Relaxed structures from a DFT study of interstitial H in amorphous In-Ga oxide (In:Ga = 1:1)

They can include metastable forms and reference structures, such as a clean host or a free molecule. Learned potentials proposed many of the starting structures, and made any amorphous part.

A periodic cell (Ga36HIn36O108, charge +1), relaxed in HSE06:
181
Lattice="13.1439 0 0 0 13.1439 0 0 0 13.1439" pbc="T T T"
O 3.76 12.828 0.113
In 10.364 7.44 0.151
O 5.675 7.565 0.171
O 0.049 4.117 0.396
Ga 12.746 9.951 0.404
In 2.709 10.749 0.431
O 12.707 0.922 0.53
Ga 5.276 3.536 0.545
Ga 7.974 0.401 0.622
O 9.398 5.553 0.574
In 7.379 6.395 0.656
O 12.055 6.427 0.83
In 8 10.19 0.775
O 11.413 11.45 0.924
O 8.656 8.199 1.046
Ga 8.21 3.247 1.089
O 6.812 4.44 1.051
In 11.248 4.246 1.162
O 0.915 11.186 1.31
In 0.91 2.426 1.372
O 3.348 7.665 1.389
O 7.32 1.748 1.713
In 3.775 0.835 1.81
O 7.964 12.08 1.78
Ga 11.997 12.976 1.849
O 4.639 2.726 2.018
O 9.768 3.11 1.984
In 5.246 8.57 1.972
O 12.437 9.02 2.006
O 4.184 10.58 2.091
O 1.914 0.931 2.563
O 6.868 9.728 2.603
O 10.389 0.457 2.656
O 6.773 6.938 2.679
O 12.318 2.721 2.759
O 1.851 3.724 2.813
In 12.217 7.209 2.887
O 5.334 0.358 3.065
In 6.141 11.653 3.08
In 8.434 8.255 3.247
O 9.625 10.039 3.193
In 0.249 10.456 3.151
Ga 6.111 2.135 3.327
O 11.471 5.239 3.277
O 4.152 5.47 3.254
In 2.689 7.096 3.27
O 12.79 12.429 3.438
Ga 10.628 2.174 3.479
O 1.98 9.256 3.634
In 9.395 12.046 3.572
Ga 3.398 3.85 3.746
O 6.788 3.924 3.66
Ga 5.991 5.562 3.662
O 0.807 6.401 3.676
Ga 3.576 10.268 3.826
In 0.174 4.314 3.867
O 4.397 8.392 3.933
O 10.377 7.475 3.981
In 1.314 0.17 4.383
O 4.59 2.696 4.547
Ga 10.178 5.544 4.616
O 9.744 3.508 4.697
O 2.61 11.677 4.686
O 7.348 1.811 4.846
O 5.116 10.818 4.842
O 7.548 12.02 4.78
O 8.354 5.685 4.873
O 12.675 9.465 4.872
In 10.59 9.47 4.986
O 11.051 1.376 5.208
Ga 7.904 3.689 5.15
O 8.246 8.698 5.303
O 10.472 11.586 5.335
O 5.735 6.17 5.404
O 2.493 4.346 5.46
Ga 4.64 7.632 5.633
In 1.409 9.126 5.637
O 12.918 3.535 5.713
O 2.787 7.332 5.655
O 2.331 1.386 5.792
Ga 7.054 0.361 5.871
In 6.892 10.217 5.863
Ga 4.139 1.766 6.022
Ga 11.482 12.945 6.016
O 5.208 0.301 6.217
O 0.201 12.897 6.173
O 10.831 5.332 6.338
In 7.503 6.896 6.297
In 11.003 3.069 6.489
In 3.814 11.782 6.473
Ga 2.493 5.784 6.584
In 1.453 3.038 6.747
O 5.885 8.451 6.689
O 7.237 4.133 6.941
O 10.701 8.882 7.008
O 2.72 10.032 6.957
H 0.152 5.194 7.059
O 0.79 8.273 7.391
O 7.78 13.121 7.546
O 9.287 2.315 7.571
O 0.959 5.26 7.6
O 3.944 5.781 7.635
O 4.059 2.587 7.698
O 5.407 11.205 7.722
O 11.04 0.057 7.827
Ga 1.019 0.222 7.757
O 7.756 10.043 7.765
Ga 12.256 8.552 7.916
In 5.338 4.292 8.009
Ga 9.187 8.992 8.037
O 8.652 7.158 8.053
O 2.871 13.012 8.094
O 0.687 1.972 8.324
In 10.486 5.6 8.301
Ga 2.339 8.857 8.397
Ga 9.36 0.583 8.501
Ga 8.189 3.447 8.486
O 11.625 3.787 8.489
Ga 6.441 12.43 8.644
In 5.824 9.392 8.672
O 4.063 8.338 8.789
O 11.997 6.905 8.872
O 0.43 12.203 9.012
Ga 3.942 1.156 9.129
O 5.96 6.07 9.307
O 11.989 9.693 9.313
In 11.592 11.771 9.347
O 5.767 0.82 9.361
Ga 3.998 6.579 9.448
O 6.646 3.355 9.517
O 8.995 4.829 9.481
O 1.997 6.996 9.474
Ga 12.731 2.86 9.62
Ga 0.468 5.948 9.573
O 9.52 12.031 9.568
O 9.257 9.132 9.883
O 1.791 9.71 9.896
O 8.964 1.59 10.112
O 3.858 4.798 10.127
In 7.801 7.031 10.054
O 6.733 11.333 10.126
In 2.129 11.678 10.092
O 0.672 4.24 10.334
O 2.999 2.027 10.446
Ga 8.485 10.775 10.422
O 6.492 8.623 10.482
In 11.316 8.271 10.648
O 3.855 12.716 10.606
O 11.987 1.594 10.776
In 6.959 1.713 10.972
In 5.737 4.674 11.043
O 9.855 6.871 11.234
O 13.016 6.858 11.24
In 1.842 8.116 11.311
O 3.914 7.502 11.433
O 11.82 12.06 11.426
In 2.556 3.892 11.479
Ga 10.08 1.957 11.646
In 9.285 4.797 11.65
O 7.376 5.793 11.717
O 1.402 12.904 11.671
Ga 12.861 0.381 11.906
Ga 2.918 0.825 11.898
Ga 5.288 8.833 11.916
O 3.909 10.205 11.942
In 5.358 11.852 11.879
O 5.507 2.789 12.026
O 10.86 3.592 12.13
O 9.015 10.851 12.215
O 6.81 0.137 12.361
O 8.37 2.867 12.358
O 2.014 5.941 12.489
O 11.388 9.096 12.527
Ga 10.429 11.932 12.594
O 1.204 9.383 12.733
O 9.673 0.495 12.839
Ga 0.22 5.781 12.785
O 4.39 4.913 12.855
O 6.241 10.205 12.895
O 2.437 2.328 12.99
Ga 3.735 6.584 13.099

A periodic cell (Ga36HIn36O108, charge +1), relaxed in r2SCAN:
181
Lattice="13.1439 0 0 0 13.1439 0 0 0 13.1439" pbc="T T T"
O 5.649 7.527 0.15
O 3.755 12.766 0.107
In 10.364 7.4 0.165
O 0.075 4.058 0.365
In 2.695 10.733 0.431
O 12.688 0.904 0.502
Ga 5.274 3.5 0.505
Ga 12.731 9.932 0.451
Ga 7.992 0.361 0.616
O 9.411 5.499 0.578
In 7.369 6.363 0.654
O 12.108 6.39 0.751
In 8.005 10.116 0.782
O 11.372 11.412 0.936
Ga 8.2 3.21 1.082
In 11.261 4.193 1.123
O 6.798 4.401 1.074
O 8.658 8.13 1.114
O 0.881 11.215 1.307
In 0.919 2.376 1.356
O 3.322 7.608 1.414
O 7.332 1.7 1.722
In 3.753 0.842 1.769
O 7.95 12.023 1.768
Ga 11.976 12.958 1.822
O 4.678 2.704 1.999
O 9.759 3.074 1.972
In 5.206 8.525 1.98
O 12.419 9.051 2.096
O 4.16 10.545 2.12
O 10.325 0.406 2.576
O 1.895 0.863 2.55
O 6.63 6.913 2.607
O 6.849 9.687 2.636
O 12.278 2.695 2.72
O 1.847 3.631 2.838
In 12.402 7.147 2.763
O 5.294 0.334 3.062
In 6.074 11.612 3.058
O 11.427 5.261 3.185
O 9.653 9.89 3.199
In 0.298 10.535 3.198
Ga 6.073 2.105 3.292
O 4.149 5.416 3.281
In 8.298 8.205 3.338
Ga 10.588 2.1 3.415
In 2.737 7.075 3.363
O 12.743 12.508 3.442
In 9.345 11.967 3.506
Ga 5.986 5.509 3.625
O 1.958 9.194 3.64
O 6.837 3.894 3.728
O 0.863 6.285 3.669
Ga 3.338 3.856 3.847
In 0.155 4.254 3.862
Ga 3.569 10.196 3.865
O 4.431 8.353 4.014
In 1.293 0.227 4.415
O 8.57 6.287 4.371
Ga 10.133 5.369 4.515
O 11.15 7.523 4.521
O 4.57 2.68 4.557
O 9.603 3.525 4.658
O 2.508 11.608 4.713
O 7.498 11.956 4.75
O 7.3 1.681 4.821
O 5.066 10.824 4.868
In 10.665 9.588 5.036
O 12.752 9.899 5.065
O 10.87 1.37 5.156
Ga 7.832 3.412 5.238
H 11.627 7.208 5.302
O 10.362 11.652 5.321
O 5.865 6.142 5.366
O 8.354 8.788 5.392
O 2.454 4.394 5.488
O 12.814 3.367 5.626
O 2.765 7.356 5.681
In 1.449 9.265 5.692
Ga 4.653 7.494 5.777
Ga 6.981 0.249 5.866
O 2.248 1.459 5.895
In 6.861 10.197 5.907
Ga 11.439 12.974 5.969
Ga 4.068 1.801 6.058
O 5.144 0.314 6.22
In 7.639 6.853 6.224
O 0.142 12.984 6.161
O 10.616 5.252 6.305
In 10.943 3.036 6.497
In 3.802 11.793 6.482
Ga 2.425 5.834 6.677
O 5.948 8.394 6.723
In 1.3 3.209 6.846
O 7.337 4.27 6.872
O 10.765 8.959 7.048
O 2.731 10.091 7.078
O 0.819 8.274 7.389
O 9.169 2.295 7.476
O 4.073 5.973 7.497
O 7.762 13.065 7.525
Ga 1.024 0.299 7.721
O 4.125 2.625 7.723
O 1.089 5.166 7.725
O 5.443 11.191 7.685
O 11.004 0.095 7.793
O 7.786 10.061 7.823
In 5.337 4.373 7.989
O 8.728 7.136 8.012
Ga 12.31 8.609 7.961
Ga 9.214 8.983 8.011
O 2.875 13.044 8.114
In 10.542 5.609 8.297
O 0.66 1.994 8.39
Ga 9.32 0.565 8.467
Ga 8.214 3.479 8.484
O 11.558 3.731 8.507
Ga 2.346 8.85 8.454
In 5.881 9.384 8.703
Ga 6.437 12.405 8.66
O 12.034 6.923 8.844
O 4.097 8.406 8.85
O 0.426 12.222 8.941
Ga 3.972 1.193 9.124
O 5.796 0.822 9.347
O 6.006 6.114 9.306
In 11.594 11.797 9.324
Ga 0.564 5.891 9.42
O 12.025 9.719 9.376
O 6.65 3.372 9.46
O 9.01 4.846 9.479
Ga 4.042 6.633 9.455
O 2.055 7.031 9.455
O 9.508 12.025 9.573
Ga 12.699 2.864 9.668
O 9.274 9.076 9.877
O 1.75 9.718 9.938
O 3.885 4.801 10.013
In 2.142 11.698 10.011
O 8.973 1.614 10.06
In 7.875 7.049 10.058
O 6.722 11.304 10.138
O 3.006 2.036 10.448
O 0.626 4.247 10.421
Ga 8.485 10.723 10.398
O 6.548 8.626 10.538
O 3.881 12.722 10.597
In 11.375 8.236 10.666
O 11.947 1.531 10.761
In 6.979 1.696 10.952
In 5.757 4.684 11.006
O 9.891 6.839 11.243
O 13.069 6.853 11.182
In 1.829 8.1 11.332
O 3.917 7.468 11.422
O 11.836 11.999 11.425
In 2.6 3.893 11.458
Ga 10.101 1.913 11.618
In 9.298 4.763 11.641
O 1.408 12.892 11.637
O 7.399 5.779 11.719
Ga 12.859 0.335 11.891
Ga 2.934 0.797 11.883
Ga 5.283 8.809 11.92
O 3.9 10.171 11.929
In 5.358 11.823 11.896
O 5.512 2.776 11.975
O 10.89 3.557 12.1
O 8.999 10.793 12.202
O 8.38 2.834 12.349
O 6.815 0.122 12.36
O 2.04 5.875 12.459
O 11.387 9.072 12.564
Ga 10.422 11.873 12.57
Ga 0.227 5.681 12.653
O 9.674 0.449 12.801
O 4.398 4.883 12.803
O 1.204 9.314 12.824
O 2.518 2.275 13.029
O 6.21 10.176 12.957
Ga 3.741 6.557 13.105

A periodic cell (Ga36HIn36O108, charge +1), relaxed in HSE06:
181
Lattice="13.1439 0 0 0 13.1439 0 0 0 13.1439" pbc="T T T"
O 3.732 12.78 0.103
In 10.358 7.402 0.161
O 5.677 7.562 0.159
O 0.044 4.079 0.384
In 2.714 10.715 0.436
O 12.712 0.905 0.505
Ga 5.301 3.514 0.515
Ga 12.752 9.915 0.459
Ga 7.979 0.344 0.611
O 9.415 5.514 0.573
In 7.365 6.361 0.658
O 12.104 6.415 0.77
In 7.988 10.11 0.755
O 11.421 11.412 0.904
Ga 8.214 3.189 1.081
In 11.243 4.208 1.121
O 6.832 4.395 1.092
O 8.665 8.139 1.113
O 0.923 11.182 1.317
In 0.923 2.401 1.353
O 3.337 7.577 1.431
O 7.353 1.687 1.728
In 3.756 0.823 1.775
O 7.964 12.005 1.761
Ga 12.008 12.945 1.812
O 4.691 2.674 1.974
O 9.766 3.083 1.991
In 5.209 8.502 1.995
O 12.451 9.051 2.107
O 4.167 10.52 2.12
O 10.361 0.38 2.584
O 1.914 0.911 2.565
O 6.634 6.906 2.61
O 6.851 9.681 2.608
O 12.282 2.708 2.715
O 1.834 3.657 2.844
In 12.389 7.157 2.78
O 5.311 0.306 3.025
In 6.088 11.593 3.062
O 11.407 5.277 3.2
O 9.669 9.896 3.223
In 0.323 10.529 3.201
Ga 6.059 2.089 3.287
O 4.142 5.413 3.33
In 8.314 8.224 3.326
Ga 10.612 2.079 3.397
In 2.735 7.064 3.366
O 12.793 12.499 3.417
In 9.347 11.958 3.497
Ga 5.982 5.516 3.643
O 0.859 6.294 3.652
O 1.972 9.194 3.669
O 6.795 3.886 3.756
In 0.134 4.271 3.84
Ga 3.319 3.85 3.865
Ga 3.573 10.203 3.865
O 4.423 8.346 4.01
In 1.313 0.225 4.409
O 8.575 6.321 4.371
O 4.525 2.63 4.53
Ga 10.09 5.336 4.505
O 11.156 7.58 4.508
O 9.557 3.523 4.683
O 2.547 11.638 4.701
O 7.5 11.952 4.749
O 7.268 1.669 4.821
O 5.082 10.809 4.86
In 10.699 9.617 5.045
O 10.881 1.394 5.15
O 12.779 9.923 5.07
Ga 7.789 3.393 5.253
H 11.517 7.168 5.301
O 10.381 11.671 5.296
O 5.887 6.166 5.378
O 8.326 8.808 5.368
O 2.464 4.366 5.515
O 12.78 3.429 5.612
O 2.783 7.328 5.698
In 1.44 9.219 5.696
Ga 4.662 7.513 5.752
Ga 6.959 0.238 5.864
O 2.223 1.465 5.915
In 6.86 10.206 5.911
Ga 11.436 12.994 5.968
Ga 4.048 1.793 6.063
O 0.135 13.009 6.138
O 5.122 0.299 6.205
In 7.645 6.918 6.204
O 10.592 5.283 6.296
In 10.916 3.058 6.48
In 3.805 11.778 6.48
Ga 2.46 5.804 6.693
O 5.935 8.412 6.717
In 1.244 3.222 6.827
O 7.297 4.199 6.896
O 2.75 10.06 7.035
O 10.755 8.969 7.055
O 0.811 8.292 7.409
O 9.192 2.293 7.506
O 4.085 5.924 7.533
O 7.747 13.076 7.523
Ga 1.027 0.309 7.694
O 4.169 2.598 7.727
O 1.101 5.169 7.727
O 5.439 11.191 7.692
O 10.991 0.073 7.786
O 7.775 10.051 7.813
In 5.352 4.344 8.015
O 8.703 7.144 8.008
Ga 12.296 8.6 7.973
Ga 9.207 8.987 8.027
O 2.871 13.037 8.109
In 10.544 5.604 8.289
O 0.649 1.997 8.37
Ga 2.363 8.855 8.442
Ga 9.318 0.557 8.47
Ga 8.213 3.47 8.496
O 11.566 3.742 8.474
In 5.873 9.384 8.694
Ga 6.444 12.399 8.665
O 4.102 8.388 8.846
O 12.027 6.914 8.855
O 0.415 12.219 8.9
Ga 3.978 1.183 9.12
O 6.003 6.09 9.333
In 11.594 11.788 9.314
O 5.792 0.8 9.374
Ga 0.577 5.89 9.421
O 12.009 9.706 9.388
O 6.662 3.368 9.488
O 9.026 4.842 9.473
Ga 4.046 6.616 9.452
O 2.059 7.038 9.458
Ga 12.692 2.871 9.645
O 9.512 12.005 9.552
O 9.253 9.071 9.884
O 1.786 9.744 9.918
In 2.115 11.729 9.99
O 8.96 1.589 10.074
O 3.883 4.804 10.056
In 7.859 7.049 10.056
O 6.731 11.3 10.136
O 3.029 2.031 10.445
O 0.624 4.241 10.396
Ga 8.49 10.726 10.406
O 6.52 8.609 10.516
O 3.86 12.707 10.6
In 11.392 8.22 10.681
O 11.939 1.571 10.766
In 6.971 1.697 10.962
In 5.759 4.688 11.026
O 9.9 6.844 11.245
O 13.1 6.858 11.195
In 1.843 8.135 11.304
In 2.577 3.88 11.44
O 3.897 7.481 11.448
O 11.816 12.046 11.399
Ga 10.082 1.919 11.623
In 9.294 4.775 11.642
O 1.385 12.926 11.594
O 7.41 5.787 11.721
Ga 12.846 0.368 11.882
Ga 2.917 0.801 11.879
Ga 5.288 8.814 11.925
In 5.345 11.832 11.878
O 5.531 2.792 11.989
O 3.91 10.17 11.954
O 10.861 3.562 12.117
O 9.019 10.794 12.205
O 6.798 0.124 12.36
O 8.38 2.835 12.352
O 2.051 5.808 12.484
O 11.406 9.052 12.57
Ga 10.432 11.882 12.57
Ga 0.237 5.706 12.687
O 9.665 0.448 12.807
O 4.465 4.919 12.831
O 1.215 9.311 12.809
O 6.233 10.204 12.904
O 2.473 2.296 12.994
Ga 3.721 6.549 13.103

A periodic cell (Ga36HIn36O108, charge +1), relaxed in r2SCAN:
181
Lattice="13.1439 0 0 0 13.1439 0 0 0 13.1439" pbc="T T T"
O 3.771 12.777 0.111
In 10.422 7.439 0.193
O 5.685 7.502 0.19
O 0.095 4.081 0.337
Ga 12.77 9.938 0.376
In 2.724 10.736 0.422
O 12.761 0.897 0.471
Ga 8.008 0.413 0.619
Ga 5.291 3.514 0.598
O 9.435 5.512 0.613
In 7.422 6.38 0.705
O 12.114 6.381 0.821
In 8.091 10.196 0.809
O 11.453 11.404 0.826
O 8.662 8.168 1.016
Ga 8.251 3.247 1.116
O 6.831 4.424 1.104
In 11.31 4.251 1.214
O 0.917 11.218 1.297
In 0.945 2.429 1.351
O 3.339 7.681 1.356
O 7.346 1.75 1.734
In 3.774 0.836 1.793
O 7.941 12.102 1.774
Ga 12.101 12.885 1.756
In 5.258 8.592 1.945
O 12.49 8.998 1.977
O 4.662 2.729 2.081
O 9.785 3.12 2.07
O 4.195 10.591 2.103
O 10.437 0.377 2.47
O 1.916 0.939 2.569
O 6.88 9.722 2.624
O 12.352 2.715 2.689
O 6.825 6.909 2.728
O 1.859 3.751 2.792
In 12.25 7.193 2.894
O 9.677 10.063 2.971
O 5.323 0.362 3.082
In 6.115 11.642 3.068
O 4.184 5.433 3.191
In 8.435 8.298 3.235
In 0.282 10.451 3.153
Ga 10.715 2.032 3.314
O 11.493 5.216 3.34
In 2.727 7.055 3.253
Ga 6.095 2.138 3.353
O 12.784 12.429 3.419
In 9.386 12.044 3.494
O 2.005 9.235 3.612
Ga 5.993 5.552 3.699
O 0.836 6.416 3.728
Ga 3.381 3.856 3.785
O 6.845 3.939 3.803
Ga 3.57 10.267 3.839
In 0.21 4.315 3.94
O 10.37 7.468 3.899
O 4.425 8.361 3.91
In 1.296 0.22 4.392
O 4.567 2.686 4.601
Ga 10.172 5.624 4.716
O 2.608 11.709 4.657
O 7.533 11.985 4.747
O 12.672 9.399 4.826
O 7.308 1.717 4.861
O 9.549 3.79 4.866
In 10.582 9.503 4.92
O 5.111 10.775 4.864
O 10.758 1.383 5.077
Ga 7.818 3.451 5.342
O 8.449 6.308 5.327
O 8.479 8.932 5.258
O 10.458 11.604 5.252
O 2.42 4.356 5.422
O 5.649 6.067 5.432
H 8.593 7.288 5.414
O 12.866 3.151 5.561
Ga 4.682 7.621 5.61
In 1.4 8.976 5.601
O 2.833 7.287 5.667
Ga 6.987 0.255 5.864
O 2.233 1.385 5.932
In 6.926 10.159 5.861
Ga 11.416 13.003 5.918
Ga 4.05 1.734 6.048
O 0.115 12.949 6.112
O 5.152 0.274 6.22
O 11.058 5.376 6.316
In 10.956 3.101 6.424
In 3.805 11.73 6.468
Ga 2.512 5.752 6.647
O 5.965 8.366 6.694
In 1.302 3.171 6.848
O 2.719 9.974 6.894
O 7.185 4.127 7.037
In 7.043 6.353 7.012
O 10.754 8.875 6.964
O 0.823 8.201 7.401
O 9.185 2.3 7.453
O 7.761 13.056 7.523
O 4.053 5.752 7.625
O 10.995 0.08 7.738
Ga 1.03 0.262 7.663
O 1.124 5.134 7.686
O 5.414 11.177 7.726
O 4.021 2.477 7.76
O 7.788 10.017 7.795
Ga 12.28 8.512 7.894
Ga 9.214 8.92 7.952
O 8.772 7.09 8.116
O 2.863 12.936 8.125
In 5.213 4.111 8.203
In 10.553 5.585 8.263
Ga 9.331 0.567 8.428
O 0.704 1.939 8.399
Ga 2.373 8.84 8.367
O 11.586 3.693 8.471
Ga 8.291 3.335 8.675
In 5.889 9.374 8.693
Ga 6.436 12.402 8.658
O 4.117 8.353 8.768
O 12.059 6.88 8.883
O 0.416 12.189 8.887
O 6.193 6.186 9.057
Ga 3.948 1.07 9.164
O 5.808 0.827 9.349
O 12.025 9.678 9.286
In 11.592 11.756 9.256
Ga 0.599 5.855 9.383
Ga 4.064 6.6 9.401
O 9.091 4.779 9.521
O 2.097 6.979 9.457
Ga 12.731 2.846 9.63
O 6.672 3.369 9.617
O 9.519 12.073 9.567
O 9.293 9.105 9.841
O 1.828 9.702 9.869
O 8.946 1.7 10.013
In 2.122 11.694 9.988
O 4.061 4.799 10.097
In 7.985 7.146 10.141
O 6.746 11.308 10.136
O 0.691 4.215 10.37
Ga 8.515 10.742 10.375
O 3.073 2.04 10.477
O 6.549 8.629 10.535
In 11.44 8.217 10.639
O 3.89 12.701 10.6
O 11.938 1.564 10.752
In 6.957 1.672 11.009
In 5.848 4.668 11.156
O 13.118 6.86 11.214
O 9.927 6.863 11.274
In 1.882 8.098 11.286
O 11.852 12.025 11.348
O 3.983 7.454 11.402
In 2.624 3.889 11.489
Ga 10.119 1.956 11.621
O 1.422 12.92 11.588
In 9.357 4.794 11.675
O 7.435 5.83 11.729
Ga 12.869 0.356 11.847
Ga 2.951 0.801 11.903
Ga 5.332 8.799 11.943
O 3.951 10.153 11.941
In 5.387 11.795 11.904
O 5.528 2.755 12.088
O 10.909 3.564 12.173
O 9.025 10.827 12.179
O 6.826 0.103 12.379
O 8.394 2.856 12.373
O 2.082 5.867 12.462
O 11.418 9.08 12.507
Ga 10.451 11.907 12.509
Ga 0.258 5.732 12.708
O 1.24 9.39 12.709
O 9.675 0.473 12.758
O 4.43 4.887 12.865
O 2.55 2.285 13.046
O 6.264 10.158 12.987
Ga 3.771 6.569 13.098

A periodic cell (Ga36HIn36O108, charge +1), relaxed in HSE06:
181
Lattice="13.1439 0 0 0 13.1439 0 0 0 13.1439" pbc="T T T"
O 3.746 12.792 0.109
In 10.412 7.435 0.184
O 5.709 7.548 0.204
O 0.067 4.087 0.356
Ga 12.788 9.911 0.386
In 2.737 10.726 0.433
O 12.792 0.884 0.474
Ga 7.997 0.393 0.612
Ga 5.323 3.529 0.6
O 9.431 5.531 0.605
In 7.412 6.379 0.709
O 12.105 6.387 0.817
In 8.057 10.187 0.766
O 11.497 11.395 0.798
O 8.664 8.177 1.008
Ga 8.268 3.222 1.114
O 6.871 4.417 1.119
In 11.295 4.26 1.209
In 0.955 2.442 1.347
O 0.943 11.181 1.312
O 3.349 7.641 1.381
O 7.372 1.731 1.739
Ga 12.152 12.855 1.746
In 3.783 0.824 1.797
O 7.96 12.077 1.761
O 4.685 2.701 2.049
In 5.253 8.557 1.98
O 12.513 8.979 1.987
O 9.803 3.105 2.07
O 4.199 10.558 2.11
O 10.485 0.335 2.469
O 1.937 0.963 2.577
O 6.881 9.715 2.589
O 12.366 2.713 2.677
O 6.828 6.905 2.736
O 1.849 3.757 2.807
In 12.233 7.181 2.89
O 5.344 0.335 3.048
O 9.712 10.052 2.994
In 6.131 11.623 3.072
O 4.169 5.427 3.233
In 8.453 8.316 3.211
In 0.287 10.425 3.161
Ga 10.751 1.996 3.28
Ga 6.082 2.125 3.349
O 11.474 5.219 3.338
In 2.718 7.044 3.267
O 12.838 12.406 3.403
In 9.399 12.023 3.476
O 2.01 9.239 3.646
Ga 5.984 5.557 3.716
O 0.825 6.415 3.713
Ga 3.359 3.854 3.814
O 6.802 3.932 3.821
Ga 3.576 10.266 3.849
In 0.182 4.319 3.909
O 10.364 7.466 3.901
O 4.412 8.344 3.925
In 1.323 0.209 4.386
O 4.525 2.637 4.571
Ga 10.151 5.645 4.732
O 2.651 11.73 4.662
O 7.541 11.978 4.739
O 12.671 9.398 4.839
O 7.279 1.72 4.872
O 9.507 3.828 4.897
In 10.583 9.506 4.936
O 5.133 10.754 4.86
O 10.763 1.405 5.06
O 8.474 8.938 5.227
O 10.475 11.615 5.228
Ga 7.786 3.455 5.349
O 5.654 6.073 5.449
O 8.436 6.336 5.352
H 8.558 7.317 5.402
O 2.431 4.335 5.453
O 12.833 3.21 5.55
Ga 4.676 7.614 5.623
In 1.388 8.951 5.611
O 2.828 7.274 5.69
In 6.934 10.14 5.85
Ga 6.975 0.242 5.854
O 2.215 1.393 5.947
Ga 11.41 13.02 5.909
Ga 4.036 1.723 6.053
O 0.108 12.983 6.087
O 5.139 0.258 6.203
O 11.031 5.398 6.33
In 10.925 3.127 6.403
In 3.817 11.717 6.474
Ga 2.523 5.733 6.661
O 5.96 8.365 6.696
In 1.25 3.184 6.831
O 2.727 9.961 6.869
O 7.175 4.128 7.048
In 7.046 6.35 7.027
O 10.74 8.894 6.984
O 0.809 8.236 7.423
O 9.191 2.3 7.466
O 7.747 13.062 7.517
Ga 1.032 0.278 7.636
O 4.055 5.723 7.64
O 10.98 0.063 7.725
O 1.129 5.137 7.692
O 4.077 2.457 7.761
O 7.773 10.007 7.774
O 5.396 11.177 7.753
Ga 12.263 8.52 7.913
Ga 9.202 8.921 7.975
O 8.762 7.093 8.143
O 2.86 12.94 8.118
In 5.228 4.103 8.214
In 10.558 5.585 8.276
Ga 9.325 0.563 8.419
O 0.696 1.948 8.381
O 11.587 3.698 8.444
Ga 2.383 8.855 8.357
Ga 8.301 3.327 8.691
In 5.884 9.371 8.684
Ga 6.441 12.396 8.66
O 4.116 8.345 8.765
O 0.404 12.188 8.843
O 12.059 6.88 8.899
O 6.191 6.179 9.057
Ga 3.959 1.065 9.161
In 11.59 11.759 9.248
O 11.999 9.673 9.311
O 5.81 0.806 9.377
Ga 0.612 5.86 9.386
Ga 4.066 6.593 9.39
O 9.114 4.763 9.528
O 2.102 6.989 9.459
O 9.521 12.067 9.547
Ga 12.721 2.855 9.61
O 6.679 3.372 9.623
O 9.253 9.113 9.854
O 1.856 9.734 9.852
O 8.935 1.693 10.016
In 2.099 11.727 9.961
O 4.067 4.81 10.118
O 6.756 11.31 10.135
In 7.974 7.169 10.154
O 0.686 4.215 10.354
Ga 8.519 10.761 10.386
O 3.094 2.041 10.471
O 6.504 8.611 10.52
O 3.869 12.697 10.599
In 11.47 8.196 10.659
O 11.931 1.603 10.759
In 6.952 1.679 11.014
In 5.856 4.677 11.156
O 0.015 6.865 11.228
O 9.933 6.871 11.268
In 1.898 8.141 11.259
O 11.833 12.071 11.325
O 3.952 7.473 11.436
In 2.61 3.877 11.46
O 1.401 12.956 11.539
Ga 10.102 1.965 11.624
In 9.349 4.807 11.677
O 7.44 5.842 11.725
Ga 12.858 0.386 11.838
Ga 2.933 0.807 11.898
In 5.37 11.812 11.879
Ga 5.323 8.813 11.953
O 3.948 10.163 11.964
O 5.548 2.779 12.087
O 10.88 3.573 12.188
O 9.046 10.834 12.182
O 6.808 0.112 12.376
O 8.394 2.857 12.371
O 2.097 5.777 12.489
O 11.437 9.053 12.516
Ga 10.464 11.918 12.515
Ga 0.271 5.731 12.724
O 1.252 9.381 12.708
O 9.669 0.474 12.759
O 4.515 4.934 12.886
O 6.275 10.199 12.922
O 2.515 2.305 13.01
Ga 3.747 6.558 13.099
